Relaxed crystal structures

Rb2KOsO4 (I4/mmm), relaxed in r2SCAN:
{"group": "I4/mmm", "cell": {"a": 6.399, "c": 7.545}, "sites": [["Rb", "4d", 0, 0.5, 0.25], ["K", "2a", 0, 0, 0], ["Os", "2b", 0, 0, 0.5], ["O", "8h", 0.2969, 0.2969, 0]]}

Li2RuOsO6 (R3), relaxed in r2SCAN:
{"group": "R3", "cell": {"a": 5.025, "c": 13.283}, "sites": [["Li", "3a", 0, 0, 0.215], ["Li", "3a", 0, 0, 0.7146], ["Os", "3a", 0, 0, 0.0013], ["Ru", "3a", 0, 0, 0.5009], ["O", "9b", 0.6296, -0.0018, 0.2553], ["O", "9b", 0.0072, 0.3732, 0.7544]]}
